Relaxed crystal structures

Rh2ZnIn (Fm-3m), relaxed in r2SCAN+rVV10:
{"group": "Fm-3m", "cell": {"a": 6.176}, "sites": [["Zn", "4a", 0, 0, 0], ["In", "4b", 0.5, 0.5, 0.5], ["Rh", "8c", 0.25, 0.25, 0.25]]}

RhPdZnIn (F-43m), relaxed in r2SCAN+rVV10:
{"group": "F-43m", "cell": {"a": 6.229}, "sites": [["Zn", "4a", 0, 0, 0], ["In", "4b", 0.5, 0.5, 0.5], ["Rh", "4c", 0.25, 0.25, 0.25], ["Pd", "4d", 0.75, 0.75, 0.75]]}

RuPdZnIn (F-43m), relaxed in r2SCAN+rVV10:
{"group": "F-43m", "cell": {"a": 6.222}, "sites": [["Zn", "4a", 0, 0, 0], ["In", "4b", 0.5, 0.5, 0.5], ["Ru", "4c", 0.25, 0.25, 0.25], ["Pd", "4d", 0.75, 0.75, 0.75]]}

RhPdIn2 (Fm-3m), relaxed in r2SCAN+rVV10:
{"group": "Fm-3m", "cell": {"a": 6.444}, "sites": [["Rh", "4a", 0, 0, 0], ["Pd", "4b", 0.5, 0.5, 0.5], ["In", "8c", 0.25, 0.25, 0.25]]}

Rh2InGa (Fm-3m), relaxed in r2SCAN+rVV10:
{"group": "Fm-3m", "cell": {"a": 6.199}, "sites": [["Ga", "4a", 0, 0, 0], ["In", "4b", 0.5, 0.5, 0.5], ["Rh", "8c", 0.25, 0.25, 0.25]]}

Rh2InGa (P4/mmm), relaxed in r2SCAN+rVV10:
{"group": "P4/mmm", "cell": {"a": 2.996, "c": 6.608}, "sites": [["Rh", "2g", 0, 0, 0.276], ["In", "1c", 0.5, 0.5, 0], ["Ga", "1d", 0.5, 0.5, 0.5]]}

Rh2Pd2ZnIn3 (Pn-3m), relaxed in r2SCAN+rVV10:
{"group": "Pn-3m", "origin": 1, "cell": {"a": 6.343}, "sites": [["Zn", "2a", 0, 0, 0], ["Rh", "4b", 0.25, 0.25, 0.25], ["Pd", "4c", 0.75, 0.75, 0.75], ["In", "6d", 0, 0.5, 0.5]]}

Rh3PdIn4 (Im-3m), relaxed in r2SCAN+rVV10:
{"group": "Im-3m", "cell": {"a": 6.413}, "sites": [["Pd", "2a", 0, 0, 0], ["Rh", "6b", 0, 0.5, 0.5], ["In", "8c", 0.25, 0.25, 0.25]]}

Rh3PdIn4 (I4/mmm), relaxed in r2SCAN+rVV10:
{"group": "I4/mmm", "cell": {"a": 6.188, "c": 6.886}, "sites": [["Pd", "2a", 0, 0, 0], ["Rh", "2b", 0, 0, 0.5], ["Rh", "4c", 0, 0.5, 0], ["In", "8f", 0.25, 0.25, 0.25]]}

Rh3PdIn4 (I4/mmm), relaxed in r2SCAN:
{"group": "I4/mmm", "cell": {"a": 6.215, "c": 6.911}, "sites": [["Pd", "2a", 0, 0, 0], ["Rh", "2b", 0, 0, 0.5], ["Rh", "4c", 0, 0.5, 0], ["In", "8f", 0.25, 0.25, 0.25]]}

RhPd3In3Ga (P4/nmm), relaxed in r2SCAN:
{"group": "P4/nmm", "origin": 1, "cell": {"a": 4.423, "c": 13.458}, "sites": [["Ga", "2a", 0, 0, 0], ["In", "2b", 0, 0, 0.5], ["In", "4f", 0, 0, 0.2386], ["Rh", "2c", 0, 0.5, 0.1052], ["Pd", "2c", 0, 0.5, 0.8913], ["Pd", "2c", 0, 0.5, 0.3696], ["Pd", "2c", 0, 0.5, 0.6303]]}

RhPd3ZnIn3 (R-3m), relaxed in r2SCAN:
{"group": "R-3m", "cell": {"a": 9.046, "c": 5.556}, "sites": [["Zn", "3a", 0, 0, 0], ["Rh", "3b", 0, 0, 0.5], ["Pd", "9d", 0.5, 0, 0.5], ["In", "9e", 0.5, 0, 0]]}

RhPd3ZnIn3 (P4/nmm), relaxed in r2SCAN:
{"group": "P4/nmm", "origin": 1, "cell": {"a": 4.485, "c": 12.999}, "sites": [["Zn", "2a", 0, 0, 0], ["In", "2b", 0, 0, 0.5], ["In", "4f", 0, 0, 0.2363], ["Rh", "2c", 0, 0.5, 0.1131], ["Pd", "2c", 0, 0.5, 0.8919], ["Pd", "2c", 0, 0.5, 0.3645], ["Pd", "2c", 0, 0.5, 0.6328]]}

RhPd3ZnIn3 (Fd-3m), relaxed in r2SCAN+rVV10:
{"group": "Fd-3m", "origin": 1, "cell": {"a": 12.747}, "sites": [["Zn", "8a", 0, 0, 0], ["Zn", "8b", 0.5, 0.5, 0.5], ["Rh", "16c", 0.125, 0.125, 0.125], ["Pd", "16d", 0.625, 0.625, 0.625], ["Pd", "32e", 0.3739, 0.3739, 0.3739], ["In", "48f", 0.2487, 0, 0]]}

Rh2Pd6ZnIn7 (Fd-3m), relaxed in r2SCAN+rVV10:
{"group": "Fd-3m", "origin": 1, "cell": {"a": 12.85}, "sites": [["Zn", "8a", 0, 0, 0], ["In", "8b", 0.5, 0.5, 0.5], ["Rh", "16c", 0.125, 0.125, 0.125], ["Pd", "16d", 0.625, 0.625, 0.625], ["Pd", "32e", 0.3715, 0.3715, 0.3715], ["In", "48f", 0.2468, 0, 0]]}

Rh2Pd6ZnIn7 (P4/mmm), relaxed in r2SCAN+rVV10:
{"group": "P4/mmm", "cell": {"a": 3.199, "c": 25.826}, "sites": [["Zn", "1a", 0, 0, 0], ["Pd", "2h", 0.5, 0.5, 0.0552], ["In", "2g", 0, 0, 0.118], ["Pd", "2h", 0.5, 0.5, 0.1817], ["In", "2g", 0, 0, 0.2469], ["Pd", "2h", 0.5, 0.5, 0.3124], ["In", "2g", 0, 0, 0.3758], ["Rh", "2h", 0.5, 0.5, 0.4382], ["In", "1b", 0, 0, 0.5]]}
